Relaxed surfaces of Co2NiPt3 (C2/m)

Miller indices refer to the conventional cell with roughly a = 9.3 Å, b = 5.3 Å, c = 8.0 Å, beta = 125.7°. A slab's termination, or an adsorbate's site, needn't be the most stable one. Unless it was free, the lattice is the bulk crystal's, which may come from another functional.

A (110) slab (8 Co, 4 Ni and 12 Pt atoms, net moment 24.5 μB), relaxed in r2SCAN with the first 12 atoms held:
24
Lattice="5.369 0 0 -1.342 6.8766 0 0 0 20.8229" pbc="T T F"
Pt -0.029 1.467 5.849
Pt 1.387 3.866 5.841
Co 2.669 1.474 5.926
Co 4.038 3.854 5.911
Ni 2.693 6.136 5.958
Co 0.041 6.201 5.995
Pt 2.703 4.699 8.037
Co 0 0 8.067
Ni 2.685 0 8.067
Pt 1.324 2.177 8.096
Pt 4 2.217 8.071
Pt 0.027 4.659 8.062
Ni 1.362 0.751 10.233
Pt 2.667 2.978 10.247
Pt 4.071 5.422 10.221
Co 4.043 0.759 10.251
Co -0.004 2.966 10.282
Co 1.372 5.459 10.267
Ni 0.028 1.534 12.302
Co 2.714 1.512 12.335
Pt 4.057 3.711 12.433
Pt 1.327 3.776 12.398
Pt 0.047 6.215 12.408
Pt 2.702 6.19 12.417

A (110) slab (8 Co, 4 Ni and 12 Pt atoms, net moment 24.5 μB), relaxed in r2SCAN with the first 12 atoms held:
24
Lattice="5.369 0 0 -1.342 6.8766 0 0 0 20.8229" pbc="T T F"
Pt 4.054 3.725 5.881
Pt 1.32 3.794 5.923
Pt 0.046 6.23 5.915
Pt 2.695 6.206 5.91
Ni 0.025 1.55 6.017
Co 2.71 1.528 5.979
Co -0.006 2.976 8.05
Ni 1.354 0.779 8.073
Co 4.038 0.779 8.073
Pt 2.665 2.999 8.061
Pt 4.07 5.436 8.085
Co 1.372 5.459 8.096
Ni 2.687 0.018 10.22
Pt 1.324 2.197 10.217
Co 5.357 0.035 10.254
Pt 4.001 2.225 10.255
Pt 0.012 4.681 10.262
Pt 2.692 4.725 10.287
Co 0.045 6.228 12.317
Co 2.666 1.496 12.39
Co 4.028 3.867 12.407
Ni 2.686 6.163 12.359
Pt -0.028 1.491 12.476
Pt 1.38 3.889 12.48

A (110) slab with O added as an adsorbate (16 Co, 8 Ni, 1 O and 24 Pt atoms, net moment 49.8 μB), relaxed in r2SCAN with the first 24 atoms held:
49
Lattice="4.027 6.8766 0 -6.711 6.8766 0 0 0 20.8229" pbc="T T F"
Pt -1.315 3.725 5.881
Pt 1.32 3.794 5.923
Pt -5.323 6.23 5.915
Pt -2.674 6.206 5.91
Pt 0.046 6.23 5.915
Pt 2.695 6.206 5.91
Pt -2.657 10.602 5.881
Pt -0.022 10.67 5.923
Ni 0.025 1.55 6.017
Co -4.001 8.405 5.979
Ni -1.317 8.426 6.017
Co 1.368 8.405 5.979
Co -0.006 2.976 8.05
Co -1.348 9.852 8.05
Pt -2.704 2.999 8.061
Pt -1.299 5.436 8.085
Co -3.997 5.459 8.096
Co 1.372 5.459 8.096
Ni -5.357 7.656 8.073
Co -2.673 7.656 8.073
Ni 0.012 7.656 8.073
Co 2.696 7.656 8.073
Pt -4.046 9.876 8.061
Pt -2.641 12.313 8.085
Co 0.001 0.039 10.235
Co -1.355 6.902 10.245
Ni 1.351 6.897 10.239
Pt -5.389 9.074 10.205
Pt -2.708 9.103 10.229
Pt -0.015 9.059 10.214
Pt -1.315 11.568 10.238
Pt -1.366 2.236 10.262
Pt -2.67 4.726 10.306
Pt 0.022 4.694 10.276
Pt 2.696 4.732 10.272
Ni -4.019 6.897 10.257
Co -5.387 6.149 12.332
Ni 2.695 6.15 12.343
Co 0.07 6.213 12.439
Co -4.064 8.328 12.384
Co 1.314 8.328 12.384
Pt -1.427 8.365 12.441
Pt -0.034 10.696 12.443
Co -2.672 10.75 12.416
Pt -0.017 1.445 12.463
Co -1.332 3.737 12.496
Pt 1.456 3.826 12.451
Ni -2.803 6.141 12.462
O -1.312 5.365 13.356
